Relaxed structures from a DFT study of TiN (Fm-3m); in uniaxial strain normal to (110)

They can include metastable forms, forms that only their symmetry keeps from distorting, and reference structures, such as a clean host or a free molecule. Many lattices were held, and may come from another functional.

The crystal (TiN), relaxed in r2SCAN with its uniaxial tensile strain held at 1.2% and no other strain:
{"group": "Immm", "cell": {"a": 2.992, "b": 3.028, "c": 4.231}, "sites": [["N", "2c", 0, 0, 0.5], ["Ti", "2a", 0, 0, 0]]}

The crystal (TiN), relaxed in r2SCAN with its uniaxial tensile strain held at 3% and no other strain:
{"group": "Immm", "cell": {"a": 2.992, "b": 3.082, "c": 4.231}, "sites": [["N", "2c", 0, 0, 0.5], ["Ti", "2a", 0, 0, 0]]}

The crystal (TiN), relaxed in r2SCAN with its uniaxial tensile strain held at 6% and no other strain:
{"group": "Immm", "cell": {"a": 2.992, "b": 3.172, "c": 4.231}, "sites": [["N", "2c", 0, 0, 0.5], ["Ti", "2a", 0, 0, 0]]}

The crystal (TiN), relaxed in r2SCAN with its uniaxial tensile strain held at 9% and no other strain:
{"group": "Immm", "cell": {"a": 2.992, "b": 3.261, "c": 4.231}, "sites": [["N", "2c", 0, 0, 0.5], ["Ti", "2a", 0, 0, 0]]}

The crystal (TiN), relaxed in r2SCAN with its uniaxial tensile strain held at 12% and no other strain:
{"group": "Immm", "cell": {"a": 2.992, "b": 3.351, "c": 4.231}, "sites": [["N", "2c", 0, 0, 0.5], ["Ti", "2a", 0, 0, 0]]}

The crystal (TiN), relaxed in r2SCAN with its uniaxial tensile strain held at 15% and no other strain:
{"group": "Immm", "cell": {"a": 2.992, "b": 3.441, "c": 4.231}, "sites": [["N", "2c", 0, 0, 0.5], ["Ti", "2a", 0, 0, 0]]}

The crystal (TiN), relaxed in r2SCAN with its uniaxial tensile strain held at 18% and no other strain:
{"group": "Immm", "cell": {"a": 2.992, "b": 3.531, "c": 4.231}, "sites": [["N", "2c", 0, 0, 0.5], ["Ti", "2a", 0, 0, 0]]}

The crystal (TiN), relaxed in r2SCAN with its uniaxial tensile strain held at 21% and no other strain:
{"group": "Immm", "cell": {"a": 2.992, "b": 3.62, "c": 4.231}, "sites": [["N", "2c", 0, 0, 0.5], ["Ti", "2a", 0, 0, 0]]}

The crystal (TiN), relaxed in r2SCAN with its uniaxial tensile strain held at 24% and no other strain:
{"group": "Immm", "cell": {"a": 2.992, "b": 3.71, "c": 4.231}, "sites": [["N", "2c", 0, 0, 0.5], ["Ti", "2a", 0, 0, 0]]}

The crystal (TiN), relaxed in r2SCAN with its uniaxial tensile strain held at 27% and no other strain:
{"group": "Immm", "cell": {"a": 2.992, "b": 3.8, "c": 4.231}, "sites": [["N", "2c", 0, 0, 0.5], ["Ti", "2a", 0, 0, 0]]}

The crystal (TiN), relaxed in r2SCAN with its uniaxial tensile strain held at 30% and no other strain:
{"group": "Immm", "cell": {"a": 2.992, "b": 3.89, "c": 4.231}, "sites": [["N", "2c", 0, 0, 0.5], ["Ti", "2a", 0, 0, 0]]}

The crystal (TiN), relaxed in r2SCAN with its uniaxial tensile strain held at 33% and no other strain:
{"group": "Immm", "cell": {"a": 2.992, "b": 3.979, "c": 4.231}, "sites": [["N", "2c", 0, 0, 0.5], ["Ti", "2a", 0, 0, 0]]}

The crystal (TiN), relaxed in r2SCAN with its uniaxial tensile strain held at 36% and no other strain:
{"group": "Immm", "cell": {"a": 2.992, "b": 4.069, "c": 4.231}, "sites": [["N", "2c", 0, 0, 0.5], ["Ti", "2a", 0, 0, 0]]}

The crystal (TiN), relaxed in r2SCAN with its uniaxial tensile strain held at 39% and no other strain:
{"group": "Immm", "cell": {"a": 2.992, "b": 4.159, "c": 4.231}, "sites": [["N", "2c", 0, 0, 0.5], ["Ti", "2a", 0, 0, 0]]}

The crystal (TiN), relaxed in PBEsol with its uniaxial tensile strain held at 1.2% and no other strain:
{"group": "Immm", "cell": {"a": 2.972, "b": 3.008, "c": 4.204}, "sites": [["N", "2c", 0, 0, 0.5], ["Ti", "2a", 0, 0, 0]]}

The crystal (TiN), relaxed in PBEsol with its uniaxial tensile strain held at 3% and no other strain:
{"group": "Immm", "cell": {"a": 2.972, "b": 3.062, "c": 4.204}, "sites": [["N", "2c", 0, 0, 0.5], ["Ti", "2a", 0, 0, 0]]}

The crystal (TiN), relaxed in PBEsol with its uniaxial tensile strain held at 6% and no other strain:
{"group": "Immm", "cell": {"a": 2.972, "b": 3.151, "c": 4.204}, "sites": [["N", "2c", 0, 0, 0.5], ["Ti", "2a", 0, 0, 0]]}

The crystal (TiN), relaxed in PBEsol with its uniaxial tensile strain held at 9% and no other strain:
{"group": "Immm", "cell": {"a": 2.972, "b": 3.24, "c": 4.204}, "sites": [["N", "2c", 0, 0, 0.5], ["Ti", "2a", 0, 0, 0]]}

The crystal (TiN), relaxed in PBEsol with its uniaxial tensile strain held at 12% and no other strain:
{"group": "Immm", "cell": {"a": 2.972, "b": 3.329, "c": 4.204}, "sites": [["N", "2c", 0, 0, 0.5], ["Ti", "2a", 0, 0, 0]]}

The crystal (TiN), relaxed in PBEsol with its uniaxial tensile strain held at 15% and no other strain:
{"group": "Immm", "cell": {"a": 2.972, "b": 3.418, "c": 4.204}, "sites": [["N", "2c", 0, 0, 0.5], ["Ti", "2a", 0, 0, 0]]}

The crystal (TiN), relaxed in PBEsol with its uniaxial tensile strain held at 18% and no other strain:
{"group": "Immm", "cell": {"a": 2.972, "b": 3.508, "c": 4.204}, "sites": [["N", "2c", 0, 0, 0.5], ["Ti", "2a", 0, 0, 0]]}

The crystal (TiN), relaxed in PBEsol with its uniaxial tensile strain held at 21% and no other strain:
{"group": "Immm", "cell": {"a": 2.972, "b": 3.597, "c": 4.204}, "sites": [["N", "2c", 0, 0, 0.5], ["Ti", "2a", 0, 0, 0]]}

The crystal (TiN), relaxed in PBEsol with its uniaxial tensile strain held at 24% and no other strain:
{"group": "Immm", "cell": {"a": 2.972, "b": 3.686, "c": 4.204}, "sites": [["N", "2c", 0, 0, 0.5], ["Ti", "2a", 0, 0, 0]]}

The crystal (TiN), relaxed in PBEsol with its uniaxial tensile strain held at 27% and no other strain:
{"group": "Immm", "cell": {"a": 2.972, "b": 3.775, "c": 4.204}, "sites": [["N", "2c", 0, 0, 0.5], ["Ti", "2a", 0, 0, 0]]}

The crystal (TiN), relaxed in PBEsol with its uniaxial tensile strain held at 30% and no other strain:
{"group": "Immm", "cell": {"a": 2.972, "b": 3.864, "c": 4.204}, "sites": [["N", "2c", 0, 0, 0.5], ["Ti", "2a", 0, 0, 0]]}

The crystal (TiN), relaxed in PBEsol with its uniaxial tensile strain held at 33% and no other strain:
{"group": "Immm", "cell": {"a": 2.972, "b": 3.953, "c": 4.204}, "sites": [["N", "2c", 0, 0, 0.5], ["Ti", "2a", 0, 0, 0]]}

The crystal (TiN), relaxed in PBEsol with its uniaxial tensile strain held at 36% and no other strain:
{"group": "Immm", "cell": {"a": 2.972, "b": 4.043, "c": 4.204}, "sites": [["N", "2c", 0, 0, 0.5], ["Ti", "2a", 0, 0, 0]]}

The crystal (TiN), relaxed in PBEsol with its uniaxial tensile strain held at 39% and no other strain:
{"group": "Immm", "cell": {"a": 2.972, "b": 4.132, "c": 4.204}, "sites": [["N", "2c", 0, 0, 0.5], ["Ti", "2a", 0, 0, 0]]}

The crystal (TiN), relaxed in RPBE with its uniaxial tensile strain held at 1.2% and no other strain:
{"group": "Immm", "cell": {"a": 3.021, "b": 3.057, "c": 4.273}, "sites": [["N", "2c", 0, 0, 0.5], ["Ti", "2a", 0, 0, 0]]}

The crystal (TiN), relaxed in RPBE with its uniaxial tensile strain held at 3% and no other strain:
{"group": "Immm", "cell": {"a": 3.021, "b": 3.112, "c": 4.273}, "sites": [["N", "2c", 0, 0, 0.5], ["Ti", "2a", 0, 0, 0]]}

The crystal (TiN), relaxed in RPBE with its uniaxial tensile strain held at 6% and no other strain:
{"group": "Immm", "cell": {"a": 3.021, "b": 3.202, "c": 4.273}, "sites": [["N", "2c", 0, 0, 0.5], ["Ti", "2a", 0, 0, 0]]}

The crystal (TiN), relaxed in RPBE with its uniaxial tensile strain held at 9% and no other strain:
{"group": "Immm", "cell": {"a": 3.021, "b": 3.293, "c": 4.273}, "sites": [["N", "2c", 0, 0, 0.5], ["Ti", "2a", 0, 0, 0]]}

The crystal (TiN), relaxed in RPBE with its uniaxial tensile strain held at 12% and no other strain:
{"group": "Immm", "cell": {"a": 3.021, "b": 3.384, "c": 4.273}, "sites": [["N", "2c", 0, 0, 0.5], ["Ti", "2a", 0, 0, 0]]}

The crystal (TiN), relaxed in RPBE with its uniaxial tensile strain held at 15% and no other strain:
{"group": "Immm", "cell": {"a": 3.021, "b": 3.474, "c": 4.273}, "sites": [["N", "2c", 0, 0, 0.5], ["Ti", "2a", 0, 0, 0]]}

The crystal (TiN), relaxed in RPBE with its uniaxial tensile strain held at 18% and no other strain:
{"group": "Immm", "cell": {"a": 3.021, "b": 3.565, "c": 4.273}, "sites": [["N", "2c", 0, 0, 0.5], ["Ti", "2a", 0, 0, 0]]}

The crystal (TiN), relaxed in RPBE with its uniaxial tensile strain held at 21% and no other strain:
{"group": "Immm", "cell": {"a": 3.021, "b": 3.656, "c": 4.273}, "sites": [["N", "2c", 0, 0, 0.5], ["Ti", "2a", 0, 0, 0]]}

The crystal (TiN), relaxed in RPBE with its uniaxial tensile strain held at 24% and no other strain:
{"group": "Immm", "cell": {"a": 3.021, "b": 3.746, "c": 4.273}, "sites": [["N", "2c", 0, 0, 0.5], ["Ti", "2a", 0, 0, 0]]}

The crystal (TiN), relaxed in RPBE with its uniaxial tensile strain held at 27% and no other strain:
{"group": "Immm", "cell": {"a": 3.021, "b": 3.837, "c": 4.273}, "sites": [["N", "2c", 0, 0, 0.5], ["Ti", "2a", 0, 0, 0]]}

The crystal (TiN), relaxed in RPBE with its uniaxial tensile strain held at 30% and no other strain:
{"group": "Immm", "cell": {"a": 3.021, "b": 3.928, "c": 4.273}, "sites": [["N", "2c", 0, 0, 0.5], ["Ti", "2a", 0, 0, 0]]}

The crystal (TiN), relaxed in RPBE with its uniaxial tensile strain held at 33% and no other strain:
{"group": "Immm", "cell": {"a": 3.021, "b": 4.018, "c": 4.273}, "sites": [["N", "2c", 0, 0, 0.5], ["Ti", "2a", 0, 0, 0]]}

The crystal (TiN), relaxed in RPBE with its uniaxial tensile strain held at 36% and no other strain:
{"group": "Immm", "cell": {"a": 3.021, "b": 4.109, "c": 4.273}, "sites": [["N", "2c", 0, 0, 0.5], ["Ti", "2a", 0, 0, 0]]}

The crystal (TiN), relaxed in RPBE with its uniaxial tensile strain held at 39% and no other strain:
{"group": "Immm", "cell": {"a": 3.021, "b": 4.199, "c": 4.273}, "sites": [["N", "2c", 0, 0, 0.5], ["Ti", "2a", 0, 0, 0]]}
